Relaxed structures from a DFT study of interstitial Pt inside the layer in free-standing monolayer 1T-PtS2

They can include metastable forms and reference structures, such as a clean host or a free molecule. Learned potentials proposed many of the starting structures, and made any amorphous part.

A slab (Pt26S50, charge +1, net moment 1 μB), relaxed in rev-vdW-DF2:
76
Lattice="17.756 0 0 -8.878 15.3771 0 0 0 18" pbc="T T F"
S 15.822 1.366 7.534
S 9.096 13.017 7.536
S 1.743 1.006 7.656
S 12.456 1.031 7.734
S 10.604 4.083 7.719
S 14.142 4.179 7.702
S 8.838 7.142 7.72
S 12.412 7.166 7.723
S 10.69 10.157 7.703
S 3.584 10.281 7.748
S 7.122 10.271 7.735
S 1.817 13.34 7.748
S 5.425 13.383 7.726
Pt 8.633 15.234 7.705
S 5.235 0.974 7.79
S 8.857 0.998 7.76
S 3.463 4.048 7.787
S 7.027 4.057 7.764
S -0.037 4.157 7.771
S -1.768 7.21 7.782
S 1.769 7.194 7.774
S 5.294 7.173 7.759
S -3.519 10.242 7.784
S 0.03 10.269 7.778
S -5.297 13.267 7.775
S -1.764 13.313 7.776
Pt 10.681 0.014 8.986
Pt 14.299 0.077 8.959
Pt 1.662 3.033 9.036
Pt 5.255 3.034 9.024
Pt 8.837 3.057 8.987
Pt 12.398 3.098 8.958
Pt -1.853 3.21 8.998
Pt 3.525 6.135 9.009
Pt 7.066 6.125 8.987
Pt 10.623 6.133 8.962
Pt -3.574 6.191 8.998
Pt -0.004 6.189 9.037
Pt -5.303 9.186 8.999
Pt -1.745 9.244 9.035
Pt 5.353 9.243 8.987
Pt 8.882 9.188 8.96
Pt 1.812 9.253 9.009
Pt -7.024 12.166 9
Pt -3.52 12.279 9.039
Pt 0.041 12.32 9.01
Pt 3.623 12.343 8.972
Pt 7.216 12.345 8.96
Pt -5.422 15.301 9.04
Pt -1.803 15.363 9.011
S 7.06 2.038 10.248
S 10.642 2.065 10.221
S 14.174 2.11 10.224
S 5.295 5.096 10.248
S 8.848 5.108 10.219
S 12.397 5.135 10.213
S 3.585 8.205 10.236
S 7.109 8.184 10.222
S 10.646 8.168 10.214
S 8.914 11.22 10.225
S 1.852 11.32 10.232
S 5.415 11.329 10.208
S 0.02 14.38 10.237
S 3.641 14.402 10.208
Pt 0.245 0.139 10.293
S 3.452 1.995 10.271
S 1.757 5.106 10.261
S -1.812 5.219 10.293
S -3.533 8.211 10.274
S 0.04 8.235 10.277
S -5.263 11.197 10.296
S -1.725 11.294 10.278
S -3.577 14.346 10.264
S 7.134 14.371 10.343
S -0.216 2.357 10.46
S -6.944 14.008 10.466

A slab (Pt26S50), relaxed in rev-vdW-DF2:
76
Lattice="17.756 0 0 -8.878 15.3771 0 0 0 18" pbc="T T F"
S 15.825 1.362 7.514
S 9.092 13.024 7.515
S 1.728 0.997 7.644
Pt 8.631 15.235 7.612
S 12.451 1.036 7.732
S 10.603 4.085 7.731
S 14.144 4.175 7.708
S 8.839 7.14 7.731
S 12.407 7.163 7.726
S 10.688 10.161 7.707
S 3.588 10.28 7.741
S 7.122 10.265 7.733
S 1.818 13.345 7.741
S 5.434 13.388 7.724
S 5.235 0.977 7.795
S 8.857 1.005 7.761
S 3.465 4.046 7.793
S -0.035 4.146 7.778
S 7.027 4.057 7.777
S -1.771 7.204 7.777
S 1.772 7.188 7.77
S 5.299 7.168 7.761
S -3.525 10.243 7.777
S 0.028 10.268 7.764
S -5.305 13.275 7.78
S -1.768 13.318 7.771
Pt 10.683 0.014 8.985
Pt 14.317 0.077 8.952
Pt 1.653 3.018 9.041
Pt 5.25 3.031 9.034
Pt 8.837 3.057 8.997
Pt 12.403 3.095 8.964
Pt -1.843 3.193 9
Pt 3.525 6.132 9.009
Pt 7.067 6.125 8.997
Pt 10.624 6.134 8.972
Pt -3.573 6.188 8.999
Pt -0.004 6.184 9.032
Pt -5.305 9.189 8.998
Pt -1.746 9.244 9.024
Pt 5.353 9.245 8.986
Pt 8.882 9.193 8.964
Pt 1.811 9.253 8.998
Pt -7.034 12.184 8.999
Pt -3.525 12.282 9.033
Pt 0.04 12.32 8.999
Pt 3.628 12.346 8.961
Pt 7.225 12.36 8.953
Pt -5.439 15.3 9.045
Pt -1.806 15.363 9.011
S 10.645 2.059 10.226
S 14.183 2.101 10.218
S 8.849 5.109 10.231
S 12.403 5.135 10.22
S 3.579 8.209 10.234
S 7.106 8.189 10.226
S 10.648 8.173 10.219
S 8.912 11.231 10.218
S 1.851 11.32 10.219
S 5.413 11.332 10.202
S 0.021 14.372 10.235
S 3.643 14.4 10.201
S 3.443 1.99 10.271
S 7.059 2.033 10.255
S 1.756 5.112 10.262
S 5.29 5.098 10.254
S -1.809 5.217 10.291
S -3.529 8.214 10.27
S 0.039 8.237 10.265
S -5.265 11.201 10.29
S -1.725 11.292 10.266
S -3.573 14.342 10.265
Pt 0.248 0.141 10.39
S 7.15 14.38 10.352
S -0.211 2.353 10.482
S -6.945 14.014 10.486

A slab (Pt26S50, charge -1, net moment 3 μB), relaxed in rev-vdW-DF2:
76
Lattice="17.756 0 0 -8.878 15.3771 0 0 0 18" pbc="T T F"
S 15.782 1.29 7.563
S 9.009 13.022 7.564
S 12.421 1.049 7.732
S 1.836 1.06 7.675
S 10.612 4.095 7.744
S 14.139 4.163 7.714
S 8.853 7.143 7.744
S 12.407 7.163 7.734
S 7.119 10.232 7.732
S 10.675 10.163 7.714
S 0.017 10.261 7.749
S 3.577 10.263 7.736
S 1.799 13.343 7.736
S 5.394 13.366 7.738
Pt 8.692 15.269 7.681
S 5.288 1.011 7.782
S 8.862 1.023 7.758
S -0.023 4.139 7.776
S 3.52 4.075 7.781
S 7.062 4.077 7.775
S -1.778 7.194 7.764
S 1.778 7.182 7.76
S 5.317 7.163 7.758
S -3.537 10.241 7.764
S -5.305 13.288 7.777
S -1.769 13.326 7.761
Pt 10.667 0.008 8.989
Pt 14.248 0.049 8.971
Pt 1.712 3.063 9.028
Pt 5.287 3.053 9.03
Pt 8.852 3.065 9.008
Pt 12.405 3.093 8.979
Pt -1.831 3.172 8.999
Pt 3.537 6.144 9.01
Pt 7.08 6.133 9.008
Pt 10.634 6.139 8.99
Pt -3.568 6.18 9
Pt -0.003 6.18 9.02
Pt -5.31 9.197 9
Pt -1.756 9.238 9.01
Pt 1.798 9.244 8.991
Pt 5.341 9.233 8.989
Pt 8.881 9.197 8.98
Pt -7.047 12.205 9
Pt -3.527 12.284 9.02
Pt 0.026 12.312 8.991
Pt 3.591 12.324 8.969
Pt 7.166 12.314 8.971
Pt -5.37 15.328 9.029
Pt -1.789 15.369 9.01
S 10.647 2.051 10.239
S 14.183 2.09 10.223
S 8.861 5.116 10.25
S 12.415 5.136 10.235
S 3.561 8.214 10.241
S 7.1 8.195 10.239
S 10.656 8.183 10.236
S 8.901 11.238 10.223
S 1.816 11.3 10.224
S 5.358 11.302 10.218
S 0.016 14.354 10.241
S 3.589 14.366 10.218
Pt 0.186 0.108 10.32
S 3.484 2.012 10.261
S 7.079 2.034 10.263
S 1.759 5.145 10.268
S 5.301 5.114 10.263
S -1.797 5.214 10.285
S -3.528 8.214 10.265
S 0.025 8.234 10.256
S -5.261 11.214 10.286
S -1.734 11.282 10.256
S -3.543 14.328 10.268
S 7.041 14.316 10.325
S -0.13 2.355 10.436
S -6.905 14.087 10.437

A slab (Pt26S50, charge -2), relaxed in rev-vdW-DF2:
76
Lattice="17.756 0 0 -8.878 15.3771 0 0 0 18" pbc="T T F"
S 1.955 1.265 7.529
S 8.759 13.054 7.532
Pt -8.74 15.299 7.518
S 15.909 1.064 7.633
S 5.33 1.053 7.723
S 3.599 4.142 7.724
S 5.351 7.162 7.742
S 7.091 10.19 7.725
S 10.631 10.236 7.725
S -3.582 10.263 7.728
S -0.015 10.26 7.734
S -1.801 13.347 7.728
S -5.405 13.372 7.729
S 8.896 1.03 7.757
S 12.476 1.013 7.78
S 0.014 4.115 7.773
S 7.138 4.096 7.756
S 10.691 4.079 7.784
S 14.239 4.065 7.779
S 8.9 7.149 7.757
S -1.78 7.172 7.755
S 1.78 7.183 7.755
S 12.434 7.158 7.758
S 3.546 10.244 7.755
S 1.777 13.332 7.756
S 5.321 13.307 7.775
Pt 3.473 0.038 8.969
Pt 7.082 0.008 8.983
Pt -1.702 3.024 9.023
Pt 12.474 3.049 9.034
Pt 1.811 3.137 8.999
Pt 5.338 3.085 8.985
Pt 8.902 3.065 9.017
Pt -3.534 6.137 9.01
Pt 7.12 6.141 9.002
Pt 10.675 6.135 9.017
Pt 0.003 6.165 9.011
Pt 3.563 6.172 8.999
Pt -1.797 9.242 8.978
Pt 1.758 9.236 8.995
Pt 5.315 9.206 9
Pt 8.875 9.212 8.986
Pt 12.412 9.24 8.984
Pt 7.066 12.241 9
Pt -3.596 12.328 8.959
Pt -0.024 12.312 8.978
Pt 3.54 12.292 9.012
Pt 10.581 12.353 8.97
Pt 5.406 15.339 9.024
Pt 1.796 15.369 9.01
S 7.102 2.044 10.239
S 3.558 2.068 10.221
S 5.332 5.133 10.242
S -3.556 8.218 10.236
S -0.023 8.229 10.239
S 7.099 8.194 10.243
S 10.658 8.205 10.24
S -5.361 11.312 10.214
S -1.814 11.298 10.21
S 1.739 11.282 10.24
S 8.865 11.263 10.223
S -0.018 14.348 10.236
S -3.598 14.365 10.213
S 10.68 2.03 10.266
S 14.284 2.005 10.264
S -1.754 5.139 10.269
S 8.894 5.117 10.261
S 12.46 5.113 10.266
S 1.787 5.187 10.273
S 3.526 8.215 10.257
S 5.279 11.236 10.274
S 3.549 14.326 10.27
S -7.027 14.31 10.363
Pt 17.623 0.076 10.482
S 0.116 2.321 10.464
S 6.923 14.116 10.467
